Relaxed structures from a DFT study of interstitial H in amorphous In-Zn oxide (In:Zn = 2:1)

They can include metastable forms and reference structures, such as a clean host or a free molecule. Learned potentials proposed many of the starting structures, and made any amorphous part.

A periodic cell (HIn48O96Zn24, charge +1), relaxed in HSE06:
169
Lattice="13.0218 0 0 0 13.0218 0 0 0 13.0218" pbc="T T T"
O 3.697 4.795 0.22
O 2.678 1.084 0.333
In 12.989 7.596 0.274
O 2.178 7.672 0.434
O 5.114 2.024 0.555
O 10.818 8.063 0.575
O 2.446 10.96 0.618
Zn 9.515 6.559 0.709
Zn 12.84 4.634 0.774
In 6.993 2.717 0.936
O 0.319 12.852 0.912
In 5.737 5.862 1.01
Zn 7.147 8.828 1.038
Zn 3.225 9.293 0.955
In 3.22 2.971 1.109
O 10.951 4.099 1.09
O 1.027 3.221 1.153
O 6.469 12.257 1.175
O 5.172 9.411 1.322
O 10.145 0.074 1.466
O 7.699 6.945 1.485
O 11.564 10.44 1.489
In 8.463 11.813 1.493
In 2.333 12.605 1.829
O 0.246 6.379 1.993
H 11.378 6.351 2.077
O 8.5 9.839 2.172
In 2.351 6.828 2.364
In 12.069 12.188 2.386
O 6.187 4.341 2.505
In 10.548 8.927 2.478
O 10.543 6.367 2.575
O 4.436 6.641 2.602
O 7.666 1.879 2.704
O 2.649 8.906 2.948
O 3.053 3.864 2.983
In 10.565 4.197 3.105
In 5.792 12.574 3.143
O 3.755 0.042 3.186
Zn 9.422 0.927 3.158
In 4.798 8.784 3.325
O 1.009 11.707 3.341
In 8.258 6.745 3.622
O 12.31 8.652 3.706
O 8.025 12.315 3.711
O 0.998 1.479 3.812
In 4.615 4.852 3.824
In 1.278 3.519 3.943
O 8.716 4.803 3.932
O 5.709 10.609 3.92
O 6.733 8.069 3.974
O 11.185 12.922 4.016
O 10.414 2.388 4.062
O 12.416 4.539 4.115
In 12.757 6.634 4.126
In 7.292 3.297 4.152
O 9.488 8.341 4.181
In 1.07 9.828 4.154
O 1.823 6.341 4.3
In 7.886 10.082 4.283
Zn 12.23 1.486 4.468
Zn 2.3 0.077 4.624
O 5.405 3.394 5.247
O 5.71 12.931 5.271
O 4.761 6.09 5.489
O 4.343 8.768 5.48
O 9.577 10.615 5.538
Zn 7.647 0.136 5.595
In 11.051 8.888 5.633
Zn 11.077 11.881 5.639
O 8.044 2.11 5.698
O 12.445 10.486 5.797
Zn 4.882 1.553 5.905
O 1.536 4.131 5.898
O 11.62 6.777 5.896
In 2.85 7.263 5.879
O 1.379 8.703 5.882
In 4.797 10.913 5.852
O 2.715 11.448 5.914
In 6.195 7.793 6.002
O 2.995 1.2 6.113
In 10.12 2.366 6.227
O 12.29 2.426 6.236
O 6.924 9.826 6.306
O 7.894 6.618 6.422
In 12.577 4.582 6.569
O 10.736 0.344 6.787
Zn 9.857 6.454 6.878
Zn 2.076 2.655 6.952
O 10.471 4.409 6.971
In 4.789 4.705 7.036
In 1.097 10.356 7.182
O 9.919 8.599 7.417
In 8.594 10.459 7.423
O 7.996 12.561 7.433
Zn 12.678 0.959 7.476
Zn 7.324 2.66 7.522
Zn 2.761 12.817 7.454
O 5.802 1.47 7.693
O 3.175 6.209 7.679
O 0.842 12.408 7.837
O 4.887 11.155 7.989
O 3.616 3.397 8.096
O 6.557 4.41 8.066
O 5.681 7.657 8.079
O 9.137 2.233 8.184
O 0.378 5.207 8.365
In 7.311 6.316 8.47
O 1.098 2.14 8.552
Zn 5.832 9.52 8.639
In 9.76 0.17 8.657
O 2.44 9.423 8.651
In 6.259 12.643 8.69
O 9.394 6.159 8.915
O 12.704 10.194 8.887
In 9.735 4.085 8.965
O 9.882 11.024 9.016
In 3.643 7.611 9.131
In 10.946 9.13 9.108
O 3.526 0.05 9.223
Zn 4.79 2.107 9.188
In 2.285 4.662 9.152
O 11.709 0.789 9.287
O 7.192 10.702 9.266
In 12.963 12.171 9.788
Zn 2.333 1.421 9.947
O 12.18 7.655 9.914
In 3.568 11.006 9.94
In 12.698 2.47 10.158
In 0.868 8.948 10.154
O 4.655 9.09 10.238
O 11.278 4.035 10.334
O 3.948 5.43 10.318
In 12.712 5.681 10.294
O 6.187 0.933 10.397
O 8.466 3.585 10.55
O 7.287 6.875 10.508
O 1.993 7.225 10.475
O 9.013 0.134 10.641
O 1.077 3.987 10.738
Zn 9.331 7.1 10.711
O 1.586 11.012 10.687
In 8.45 10.767 10.85
Zn 7.872 1.743 10.933
O 3.865 2.397 10.881
O 9.779 8.999 10.908
O 0.866 0.822 11.043
Zn 7.58 5.12 11.368
Zn 6.07 8.214 11.362
Zn 4.654 4.053 11.597
O 11.862 11.755 11.645
O 4.594 11.774 11.659
In 4.607 0.755 12.019
In 3.165 6.455 12.036
O 11.592 1.958 12.149
O 9.398 5.669 12.087
In 10.125 3.606 12.23
O 13.011 9.306 12.178
O 7.056 9.675 12.241
In 10.344 0.25 12.316
O 12.706 5.864 12.337
In 10.945 9.92 12.495
O 6.391 4.355 12.631
O 5.051 7.154 12.59
In 0.747 11.257 12.568
O 9.332 11.315 12.634
O 8.641 2.11 12.783
In 0.576 1.64 12.95
Zn 5.624 10.88 13.012

A periodic cell (HIn48O96Zn24, charge -1), relaxed in r2SCAN:
169
Lattice="13.0218 0 0 0 13.0218 0 0 0 13.0218" pbc="T T T"
O 8.557 2.437 0.043
O 3.569 4.817 0.174
O 2.751 0.981 0.36
In 13.008 7.665 0.399
Zn 3.552 8.974 0.443
O 5.066 2.173 0.508
O 2.105 7.66 0.487
O 10.948 8.019 0.465
O 2.619 10.712 0.547
Zn 12.941 4.683 0.785
In 5.444 6.054 0.779
Zn 10.045 6.303 0.824
Zn 7.203 8.817 0.917
O 0.433 12.729 0.891
O 6.411 12.354 0.969
In 3.219 2.954 1.126
In 6.848 2.979 1.083
O 1.072 3.208 1.141
O 10.979 4.444 1.08
O 7.382 6.919 1.072
O 5.265 9.414 1.276
In 8.409 11.771 1.256
O 11.698 10.334 1.416
O 10.26 12.997 1.422
In 2.51 12.379 1.784
O 0.28 6.273 2.005
O 8.519 9.781 1.981
O 6.378 4.667 2.42
In 2.341 6.876 2.444
In 12.14 12.077 2.372
In 10.503 8.882 2.459
O 4.426 6.679 2.575
O 10.051 6.794 2.697
O 6.849 1.806 2.841
H 11.915 2.323 2.779
O 3.156 3.913 2.981
In 7.983 6.412 3.041
In 10.644 3.818 3.077
O 2.721 8.872 3.074
In 5.97 12.844 3.073
O 3.867 12.957 3.169
Zn 9.583 0.557 3.25
In 4.879 8.838 3.267
O 1.08 11.673 3.286
O 8.115 12.307 3.276
O 12.411 8.629 3.66
O 8.795 4.666 3.812
In 4.795 4.854 3.775
O 5.849 10.678 3.842
O 1.268 1.521 3.88
In 1.361 3.609 3.945
O 6.881 7.989 3.888
In 12.579 6.582 3.985
O 11.319 12.901 4.05
O 9.699 2.246 4.121
In 1.159 9.804 4.124
Zn 12.405 1.499 4.24
O 12.36 4.507 4.188
In 7.941 10.25 4.198
In 7.531 3.081 4.292
O 1.714 6.289 4.346
O 9.755 9.257 4.349
Zn 2.461 0.102 4.596
O 5.529 3.442 5.269
O 5.874 12.927 5.313
O 4.793 6.126 5.426
O 4.416 8.787 5.426
In 11.271 8.862 5.684
O 8.945 11.54 5.682
Zn 10.907 11.895 5.689
O 11.498 6.765 5.847
In 2.854 7.325 5.807
O 12.377 10.616 5.817
In 4.89 10.945 5.769
O 2.751 11.442 5.83
O 1.542 4.057 5.948
In 6.297 7.755 5.919
O 1.309 8.734 5.918
Zn 7.718 0.05 5.966
Zn 5.089 1.586 5.954
O 7.944 2.016 6.016
O 3.208 1.143 6.125
O 12.232 2.336 6.056
In 10.082 2.251 6.285
O 6.848 9.788 6.412
In 12.544 4.501 6.48
O 7.868 6.494 6.521
Zn 9.768 6.285 6.669
Zn 2.192 2.542 6.87
O 10.446 4.354 6.934
O 10.749 0.312 6.953
In 4.872 4.757 6.988
In 1.103 10.453 7.145
O 9.879 8.94 7.308
Zn 12.694 0.977 7.436
Zn 2.94 12.746 7.431
In 8.471 10.628 7.532
O 3.134 6.218 7.589
O 5.763 1.523 7.834
Zn 7.358 2.628 7.806
O 0.952 12.501 7.831
O 4.822 11.193 7.93
O 7.9 12.744 7.914
O 3.654 3.437 8.006
O 5.644 7.558 8.025
O 9.224 2.302 8.32
O 6.49 4.372 8.266
O 0.247 5.207 8.278
Zn 5.769 9.484 8.43
O 1.145 2.236 8.502
In 7.295 6.309 8.567
O 2.406 9.445 8.6
O 12.658 10.303 8.84
In 9.772 0.262 8.871
In 2.204 4.659 8.903
O 9.416 6.224 8.912
In 6.057 12.7 8.934
In 9.801 4.166 9.016
In 10.879 9.23 9.067
O 3.604 0.037 9.24
Zn 4.87 2.403 9.245
In 3.647 7.497 9.168
O 9.8 11.112 9.206
O 11.797 0.88 9.325
O 7.061 10.625 9.286
O 12.092 7.709 9.815
In 0.028 12.249 9.796
Zn 2.413 1.445 9.852
In 3.559 10.953 9.879
In 0.82 8.989 10.04
O 4.634 9.084 10.114
In 12.789 2.559 10.193
In 12.758 5.798 10.242
O 3.804 5.48 10.254
O 1.809 7.181 10.282
O 11.353 4.125 10.409
O 6.229 1.077 10.574
O 8.523 3.684 10.643
O 7.265 6.919 10.593
O 1.172 4.115 10.658
Zn 9.376 7.091 10.743
O 1.608 11.042 10.663
In 8.354 10.592 10.846
O 9.166 0.498 10.859
O 3.835 2.445 10.867
O 9.771 8.961 10.895
O 0.957 0.915 11.02
Zn 7.869 1.896 11.186
Zn 5.928 8.195 11.324
Zn 4.572 4.144 11.508
Zn 7.648 5.211 11.54
O 4.655 11.793 11.534
O 11.974 11.751 11.639
In 4.643 0.783 12.048
In 2.564 6.189 11.968
O 9.5 5.73 12.127
O 0.029 9.253 12.065
O 6.958 9.663 12.162
In 10.562 0.2 12.339
O 11.684 2.035 12.251
In 10.148 3.632 12.256
O 0.219 5.931 12.31
O 4.525 7.396 12.435
In 10.995 9.887 12.433
O 6.218 4.501 12.53
O 9.384 11.288 12.496
In 0.85 11.112 12.593
In 0.66 1.552 12.998
Zn 5.571 10.912 12.978

A periodic cell (HIn48O96Zn24, charge -1), relaxed in HSE06:
169
Lattice="13.0218 0 0 0 13.0218 0 0 0 13.0218" pbc="T T T"
O 8.521 2.474 0.051
O 3.54 4.822 0.166
O 2.717 1.005 0.38
In 0.001 7.651 0.376
O 5.04 2.168 0.49
O 2.104 7.68 0.498
O 10.98 8.007 0.464
Zn 3.508 9.03 0.561
O 2.59 10.765 0.567
Zn 12.95 4.7 0.786
In 5.428 6.041 0.786
Zn 10.063 6.293 0.815
Zn 7.187 8.819 0.927
O 0.403 12.735 0.887
O 6.447 12.332 0.99
In 3.204 2.967 1.115
In 6.811 2.976 1.083
O 10.983 4.437 1.081
O 7.336 6.92 1.083
O 1.055 3.203 1.162
In 8.436 11.763 1.249
O 5.26 9.433 1.298
O 11.636 10.329 1.427
O 10.258 12.998 1.392
In 2.472 12.415 1.805
O 0.299 6.29 2.011
O 8.519 9.783 1.978
O 6.33 4.648 2.411
In 2.35 6.881 2.444
In 12.132 12.051 2.361
In 10.495 8.856 2.458
O 4.413 6.658 2.58
O 9.991 6.805 2.673
O 6.833 1.804 2.837
H 11.93 2.337 2.79
O 3.137 3.886 2.987
In 7.954 6.399 3.023
O 2.76 8.886 3.021
In 10.648 3.831 3.08
In 5.985 12.83 3.07
Zn 9.601 0.574 3.222
O 3.881 12.928 3.154
In 4.912 8.832 3.283
O 1.051 11.618 3.253
O 8.135 12.316 3.265
O 12.415 8.615 3.66
O 8.767 4.643 3.753
In 4.769 4.839 3.779
O 1.26 1.452 3.864
In 1.325 3.523 3.895
O 6.872 7.957 3.902
O 5.891 10.663 3.878
In 12.637 6.585 4.016
O 11.312 12.87 4.03
O 9.721 2.253 4.12
In 1.175 9.766 4.075
O 12.369 4.518 4.17
In 7.973 10.282 4.167
Zn 12.393 1.458 4.255
In 7.529 3.067 4.278
O 9.76 9.275 4.335
O 1.737 6.366 4.357
Zn 2.531 0.112 4.617
O 5.537 3.444 5.263
O 5.879 12.924 5.305
O 4.794 6.113 5.428
O 4.435 8.786 5.42
In 11.249 8.861 5.677
O 8.927 11.521 5.692
Zn 10.896 11.892 5.691
O 11.5 6.784 5.832
In 2.882 7.347 5.815
In 4.914 10.945 5.794
O 2.801 11.467 5.849
O 1.524 4.035 5.874
In 6.311 7.758 5.93
O 1.366 8.784 5.89
O 12.347 10.595 5.861
Zn 7.717 0.05 5.976
Zn 5.099 1.585 5.955
O 7.956 2.022 6
O 3.216 1.175 6.144
O 12.227 2.324 6.05
In 10.085 2.255 6.284
In 12.564 4.47 6.48
O 7.885 6.522 6.536
O 6.821 9.778 6.492
Zn 9.788 6.28 6.698
Zn 2.183 2.575 6.878
O 10.478 4.347 6.946
O 10.738 0.319 6.95
In 4.88 4.76 6.982
In 1.1 10.457 7.134
O 9.89 8.946 7.323
Zn 12.688 0.967 7.447
Zn 2.94 12.762 7.441
In 8.478 10.621 7.544
O 3.138 6.248 7.588
O 5.781 1.514 7.838
Zn 7.361 2.643 7.79
O 0.948 12.477 7.83
O 7.915 12.739 7.918
O 3.64 3.473 8.004
O 5.646 7.552 8.027
O 4.834 11.231 7.961
O 6.501 4.392 8.229
O 9.229 2.308 8.307
O 0.277 5.218 8.256
Zn 5.79 9.498 8.432
O 1.111 2.204 8.481
In 7.295 6.313 8.561
O 2.4 9.464 8.6
In 9.773 0.26 8.871
In 2.223 4.707 8.924
O 9.408 6.199 8.914
O 12.665 10.295 8.857
In 6.095 12.697 8.946
In 9.803 4.155 9.024
In 3.645 7.534 9.147
In 10.896 9.226 9.069
Zn 4.81 2.346 9.209
O 9.801 11.101 9.208
O 3.581 0.063 9.256
O 11.795 0.855 9.332
O 7.077 10.641 9.311
O 12.117 7.701 9.81
In 0.03 12.236 9.791
Zn 2.368 1.454 9.864
In 3.565 10.972 9.881
In 0.826 8.995 10.046
O 4.635 9.097 10.101
In 12.769 2.547 10.183
In 12.769 5.784 10.232
O 3.799 5.502 10.256
O 1.838 7.213 10.288
O 11.354 4.122 10.402
O 6.231 1.039 10.588
O 8.528 3.672 10.642
O 1.148 4.091 10.613
O 7.261 6.906 10.583
Zn 9.359 7.076 10.743
O 1.614 11.05 10.66
O 9.196 0.518 10.857
O 3.83 2.442 10.852
O 9.797 8.945 10.894
In 8.37 10.55 10.851
O 0.925 0.924 11.038
Zn 7.869 1.882 11.2
Zn 5.913 8.188 11.328
Zn 4.544 4.147 11.508
Zn 7.635 5.192 11.54
O 11.981 11.741 11.637
O 4.615 11.805 11.564
In 4.618 0.791 12.028
In 2.627 6.269 11.975
O 9.487 5.713 12.13
O 0.04 9.268 12.078
O 6.956 9.653 12.162
In 10.58 0.185 12.321
O 11.666 2.037 12.254
In 10.133 3.624 12.263
O 0.253 5.929 12.294
In 11.007 9.877 12.441
O 6.193 4.503 12.528
O 4.528 7.397 12.462
O 9.393 11.273 12.482
In 0.857 11.135 12.578
In 0.632 1.56 13.013
Zn 5.591 10.925 12.974

A periodic cell (HIn48O96Zn24, charge -1), relaxed in r2SCAN:
169
Lattice="13.0218 0 0 0 13.0218 0 0 0 13.0218" pbc="T T T"
O 3.638 4.75 0.192
O 2.713 1.052 0.298
In 12.971 7.639 0.351
O 2.159 7.797 0.466
O 5.196 1.932 0.596
O 10.839 7.973 0.571
O 2.469 10.972 0.597
Zn 0.162 4.704 0.711
Zn 9.439 6.471 0.839
O 11.362 4.14 0.863
In 5.626 5.877 0.873
Zn 3.3 9.309 0.886
O 0.31 12.868 0.933
In 7.077 2.711 0.977
Zn 7.165 8.769 0.97
O 7.516 6.895 1.138
In 3.354 2.911 1.158
O 1.152 3.169 1.239
O 6.535 12.245 1.162
O 5.209 9.413 1.275
O 10.141 0.101 1.517
In 8.515 11.741 1.549
O 8.696 4.085 1.577
O 11.428 10.401 1.586
H 8.118 4.825 1.821
In 2.359 12.601 1.836
O 0.329 6.355 1.982
O 8.499 9.735 2.16
O 6.099 4.318 2.378
In 2.373 6.931 2.395
In 12.029 12.182 2.405
In 10.474 8.731 2.518
O 4.443 6.684 2.583
In 10.622 4.211 2.764
O 10.122 6.284 2.752
O 7.396 1.731 2.876
O 3.146 3.806 3.031
O 2.706 8.988 2.975
In 5.899 12.76 3.118
O 3.785 0.086 3.193
Zn 9.338 0.948 3.195
In 4.893 8.801 3.296
O 0.992 11.724 3.329
O 12.312 8.624 3.696
O 8.118 12.274 3.735
O 0.993 1.493 3.838
In 4.687 4.893 3.799
In 1.304 3.554 3.867
O 5.776 10.662 3.871
O 11.172 0.006 4.033
O 10.3 2.531 3.958
O 12.396 4.48 4.014
In 12.67 6.573 4.011
O 6.817 7.991 3.975
In 7.409 3.484 4.133
In 8.378 6.472 4.141
In 1.091 9.838 4.152
O 1.785 6.354 4.301
O 9.492 8.346 4.345
In 7.922 10.016 4.29
Zn 12.197 1.602 4.41
Zn 2.29 0.11 4.609
O 5.423 3.433 5.276
O 5.749 12.966 5.275
O 4.773 6.135 5.478
O 4.355 8.809 5.462
Zn 7.693 0.163 5.57
In 11.117 8.918 5.643
O 9.624 10.659 5.572
Zn 11.097 11.934 5.625
O 8.06 2.146 5.694
O 12.483 10.547 5.758
In 4.815 10.961 5.782
Zn 4.92 1.603 5.862
O 1.525 4.14 5.869
O 11.673 6.729 5.896
In 2.846 7.28 5.862
O 1.366 8.718 5.902
O 2.709 11.48 5.876
In 6.186 7.802 5.992
O 3.033 1.206 6.094
In 10.108 2.427 6.206
O 12.257 2.485 6.201
O 6.942 9.819 6.314
O 7.966 6.637 6.43
In 12.571 4.652 6.523
O 10.743 0.393 6.774
Zn 2.079 2.651 6.888
O 10.45 4.462 7
In 4.807 4.707 7.007
Zn 9.944 6.518 6.994
In 1.128 10.388 7.18
Zn 12.679 1 7.437
O 9.986 8.577 7.429
In 8.612 10.475 7.421
O 8.01 12.589 7.409
Zn 2.782 12.831 7.435
Zn 7.333 2.693 7.507
O 5.813 1.502 7.677
O 3.184 6.201 7.653
O 0.841 12.447 7.828
O 4.888 11.172 7.937
O 3.629 3.371 8.051
O 6.572 4.429 8.087
O 5.706 7.643 8.074
O 9.138 2.269 8.204
O 0.358 5.24 8.353
O 1.098 2.167 8.508
In 7.327 6.33 8.527
In 9.751 0.193 8.64
O 2.46 9.46 8.641
Zn 5.832 9.531 8.597
In 6.257 12.661 8.658
O 12.703 10.194 8.873
In 9.753 4.114 9.015
O 9.407 6.203 8.976
O 9.91 11.037 9.004
In 2.261 4.623 9.065
O 3.533 0.068 9.204
Zn 4.798 2.124 9.178
In 3.675 7.559 9.17
In 10.935 9.143 9.162
O 7.199 10.709 9.221
O 11.703 0.818 9.259
In 12.941 12.187 9.785
Zn 2.332 1.444 9.924
In 3.576 11.005 9.909
O 12.131 7.663 10.035
In 12.682 2.47 10.164
In 0.866 8.985 10.171
O 4.678 9.11 10.193
O 3.844 5.44 10.285
In 12.778 5.709 10.316
O 6.185 0.956 10.375
O 11.321 4.105 10.382
O 1.944 7.246 10.362
O 8.963 0.09 10.601
O 8.513 3.587 10.625
O 7.276 6.89 10.57
O 1.105 3.928 10.711
O 1.583 11.034 10.679
Zn 9.331 7.142 10.805
Zn 7.862 1.745 10.929
O 3.856 2.406 10.862
O 9.752 9.039 10.947
In 8.417 10.806 10.855
O 0.884 0.815 11.032
Zn 5.984 8.196 11.416
Zn 4.627 4.105 11.517
Zn 7.626 5.154 11.469
O 4.63 11.764 11.627
O 11.838 11.771 11.649
In 4.618 0.756 12.006
O 11.608 1.929 12.118
O 9.476 5.702 12.11
In 2.832 6.345 12.052
O 12.991 9.345 12.208
O 7.034 9.685 12.189
In 10.273 0.283 12.341
In 10.125 3.606 12.288
O 0.445 5.965 12.29
O 6.321 4.296 12.522
O 4.787 7.151 12.474
In 10.924 9.924 12.558
In 0.75 11.301 12.564
O 8.702 1.949 12.75
O 9.318 11.331 12.655
In 0.595 1.661 12.958
Zn 5.662 10.908 13.012

A periodic cell (HIn48O96Zn24, charge -1), relaxed in HSE06:
169
Lattice="13.0218 0 0 0 13.0218 0 0 0 13.0218" pbc="T T T"
O 3.626 4.759 0.186
O 2.712 1.047 0.322
In 12.971 7.625 0.339
O 2.157 7.79 0.476
O 5.189 1.963 0.569
O 10.845 7.973 0.584
O 2.444 10.967 0.606
Zn 0.143 4.705 0.703
Zn 9.428 6.45 0.841
O 11.343 4.133 0.857
In 5.632 5.883 0.876
Zn 3.285 9.316 0.92
O 0.3 12.853 0.933
In 7.07 2.731 0.981
Zn 7.158 8.78 0.981
In 3.334 2.923 1.139
O 7.508 6.905 1.118
O 1.149 3.164 1.182
O 6.542 12.229 1.189
O 5.201 9.423 1.299
O 10.13 0.086 1.507
O 8.686 4.109 1.572
O 11.403 10.397 1.598
In 8.52 11.732 1.555
In 2.344 12.589 1.837
H 8.098 4.822 1.856
O 0.336 6.365 1.975
O 8.502 9.74 2.177
O 6.086 4.334 2.375
In 2.369 6.937 2.4
In 12.025 12.166 2.403
In 10.474 8.717 2.522
O 4.431 6.681 2.585
In 10.619 4.211 2.756
O 10.11 6.27 2.759
O 7.425 1.777 2.869
O 3.131 3.804 3.022
O 2.709 8.98 2.989
In 5.887 12.692 3.132
O 3.782 0.032 3.182
Zn 9.331 0.975 3.164
In 4.896 8.786 3.307
O 0.977 11.691 3.312
O 12.309 8.604 3.704
O 8.103 12.275 3.731
O 0.998 1.494 3.843
In 4.678 4.886 3.79
In 1.308 3.542 3.885
O 5.777 10.636 3.905
O 10.312 2.538 3.953
O 12.416 4.473 3.962
In 12.679 6.555 4.005
O 6.82 7.984 3.987
O 11.185 13.02 4.019
In 7.412 3.5 4.135
In 8.375 6.462 4.148
In 1.077 9.823 4.15
O 1.784 6.381 4.306
O 9.498 8.334 4.339
In 7.926 10.004 4.299
Zn 12.193 1.602 4.408
Zn 2.321 0.12 4.612
O 5.421 3.439 5.267
O 5.742 12.961 5.264
O 4.764 6.125 5.47
O 4.369 8.801 5.468
Zn 7.685 0.174 5.565
In 11.114 8.902 5.637
O 9.616 10.643 5.569
Zn 11.086 11.927 5.612
O 8.073 2.159 5.688
O 12.471 10.524 5.768
In 4.807 10.954 5.796
Zn 4.923 1.603 5.862
O 1.5 4.143 5.869
O 11.685 6.704 5.883
In 2.852 7.292 5.857
O 1.4 8.748 5.902
O 2.723 11.492 5.889
In 6.192 7.798 5.996
O 3.034 1.224 6.103
In 10.113 2.427 6.208
O 12.247 2.489 6.199
O 6.964 9.802 6.326
O 7.969 6.641 6.432
In 12.57 4.653 6.544
O 10.745 0.39 6.774
Zn 2.075 2.667 6.904
O 10.464 4.452 7.016
In 4.806 4.712 6.995
Zn 9.95 6.513 7.004
In 1.12 10.394 7.183
Zn 12.667 0.997 7.448
O 10.021 8.574 7.43
In 8.622 10.48 7.417
O 8.02 12.589 7.407
Zn 2.767 12.841 7.438
Zn 7.337 2.699 7.497
O 5.822 1.5 7.677
O 3.195 6.239 7.653
O 0.833 12.432 7.834
O 4.912 11.194 7.933
O 3.621 3.404 8.055
O 6.565 4.443 8.065
O 5.72 7.653 8.072
O 9.145 2.269 8.198
O 0.377 5.262 8.351
O 1.079 2.148 8.502
In 7.322 6.329 8.518
In 9.759 0.189 8.637
O 2.458 9.493 8.648
Zn 5.846 9.548 8.592
In 6.282 12.662 8.653
O 12.707 10.199 8.89
In 9.754 4.105 9.017
O 9.393 6.184 8.97
O 9.91 11.029 8.991
In 2.274 4.664 9.073
O 3.514 0.064 9.21
Zn 4.79 2.106 9.166
In 3.668 7.601 9.156
In 10.95 9.146 9.161
O 7.217 10.722 9.229
O 11.705 0.804 9.271
In 12.949 12.187 9.795
Zn 2.322 1.457 9.926
In 3.572 11.02 9.922
O 12.152 7.659 10.011
In 12.682 2.462 10.165
In 0.864 8.993 10.176
O 4.684 9.13 10.178
O 3.834 5.457 10.294
In 12.769 5.699 10.307
O 6.191 0.939 10.367
O 11.325 4.092 10.367
O 1.983 7.299 10.386
O 8.986 0.086 10.601
O 8.522 3.579 10.619
O 7.278 6.883 10.553
O 1.097 3.93 10.674
O 1.58 11.034 10.694
Zn 9.321 7.138 10.797
Zn 7.87 1.731 10.932
O 3.864 2.4 10.854
O 9.772 9.038 10.942
In 8.432 10.792 10.854
O 0.877 0.825 11.035
Zn 5.987 8.194 11.406
Zn 4.613 4.112 11.526
Zn 7.635 5.147 11.468
O 4.609 11.782 11.646
O 11.843 11.763 11.658
In 4.616 0.767 12.005
O 11.602 1.918 12.118
O 9.483 5.695 12.101
In 2.858 6.374 12.055
O 12.979 9.338 12.219
O 7.032 9.69 12.188
In 10.274 0.276 12.34
In 10.123 3.597 12.28
O 0.429 5.967 12.272
O 6.317 4.314 12.522
O 4.8 7.155 12.485
In 10.922 9.919 12.572
In 0.739 11.284 12.57
O 9.319 11.322 12.652
O 8.696 1.962 12.753
In 0.589 1.636 12.96
Zn 5.665 10.912 13.012
